Relaxed surfaces of NiS2 (Pa-3)

Miller indices refer to the conventional cell with roughly a = 5.7 Å. A slab's termination, or an adsorbate's site, needn't be the most stable one. Unless it was free, the lattice is the bulk crystal's, which may come from another functional.

A (511) slab (40 Ni and 80 S atoms, net moment 0.4 μB), relaxed in r2SCAN with the first 48 atoms held:
120
Lattice="8.0461 0 0 -4.0074 20.9436 0 0 0 25.22" pbc="T T F"
S 6.019 1.364 10.5
S -0.003 7.636 10.557
S -0.013 14.089 11.145
S 2.011 20.362 11.202
S 1.149 0.235 11.423
Ni -0.016 2.33 11.399
Ni 4.007 2.33 11.399
S 6.866 4.426 11.375
S 0.832 10.701 11.424
Ni -2.019 12.802 11.399
Ni 2.004 12.802 11.399
S 3.176 14.904 11.374
S 1.996 5.243 11.596
S 4.02 11.515 11.654
S 4.01 17.968 12.241
S 1.995 3.297 12.298
S 5.172 4.114 12.519
Ni -0.016 6.209 12.495
Ni 4.007 6.209 12.495
S 2.843 8.305 12.471
S 4.855 14.58 12.52
Ni -2.019 16.681 12.495
Ni 2.004 16.681 12.495
S -0.847 18.783 12.47
S 6.019 9.122 12.692
S -0.003 15.394 12.75
S 3.995 0.904 13.337
S 6.019 7.176 13.394
S 7.183 1.718 13.566
S 1.149 7.993 13.615
Ni -0.016 10.088 13.591
Ni 4.007 10.088 13.591
S -1.18 12.184 13.567
S 0.832 18.459 13.616
Ni -2.019 20.56 13.591
Ni 2.004 20.56 13.591
S 1.996 13.001 13.789
S 4.02 19.273 13.846
S -0.028 4.783 14.433
S 1.995 11.055 14.49
S 0.816 1.394 14.712
Ni 1.988 3.496 14.687
Ni 6.011 3.496 14.687
S 3.16 5.597 14.663
S 5.172 11.872 14.711
Ni -0.016 13.967 14.687
Ni 4.007 13.967 14.687
S 2.843 16.063 14.663
S 2.985 10.359 6.842
S -0.996 20.583 7.128
S 1.019 10.068 7.266
S -2.075 10.85 7.347
S 3.928 2.359 7.869
S 6.16 8.886 7.927
S 7.087 3.205 8.061
S -1.136 13.866 8.09
S 0.746 20.171 8.064
Ni -0.083 11.821 8.217
S 4.008 20.929 8.203
Ni 1.958 1.195 8.304
Ni 6.007 1.177 8.272
Ni 0.257 8.363 8.342
Ni 4.029 11.657 8.275
S 2.058 14.651 8.318
S -0.014 6.204 8.916
S 2.03 12.68 8.968
S 2.932 17.635 9.125
S 0.798 2.949 9.153
S 3.087 7.111 9.164
S 5.176 13.472 9.184
Ni 6.055 4.962 9.317
Ni 0.04 15.449 9.338
S -1.966 18.439 9.334
S 3.982 3.788 9.38
Ni 1.963 5.048 9.352
Ni 3.964 15.539 9.353
S 3.952 10.195 10.054
S -2.001 16.522 10.097
S 1.194 17.326 10.223
Ni 4.073 19.431 10.2
S 2.844 0.56 10.318
S 4.824 6.811 10.262
Ni 5.995 8.938 10.277
S -0.838 11.058 10.282
Ni -0.004 19.413 10.263
Ni 1.99 8.83 10.421
S 4.032 2.225 14.932
S -2.011 16.879 14.955
S -2.025 14.897 15.546
S 4.024 8.616 15.621
Ni 1.935 7.432 15.65
Ni 6.089 7.411 15.652
Ni 0.062 17.878 15.67
S 4.89 5.311 15.793
S -0.828 9.478 15.842
S 1.137 15.742 15.79
S -1.194 19.911 15.822
Ni 3.982 17.801 15.892
S 0 6.146 16.028
S 1.939 20.7 16.062
Ni 0.064 0.737 16.732
Ni 2.04 11.21 16.746
S 1.936 18.733 16.737
Ni 3.968 0.626 16.775
Ni -2.079 11.313 16.768
S -0.021 12.566 16.772
S 0.907 9.175 16.932
S 3.176 13.228 16.888
S -2.911 19.591 16.965
Ni 4.581 3.661 17.124
S 2.367 3.552 17.152
S 4.048 9.989 17.176
S 6.691 2.772 17.384
S 2.091 1.54 17.694
Ni 2.141 15.062 17.689
Ni -2.202 14.956 17.773
S 4.021 16.302 17.899
S 4.875 12.945 18.042
S 5.035 1.892 18.233
S -0.014 14.079 18.25
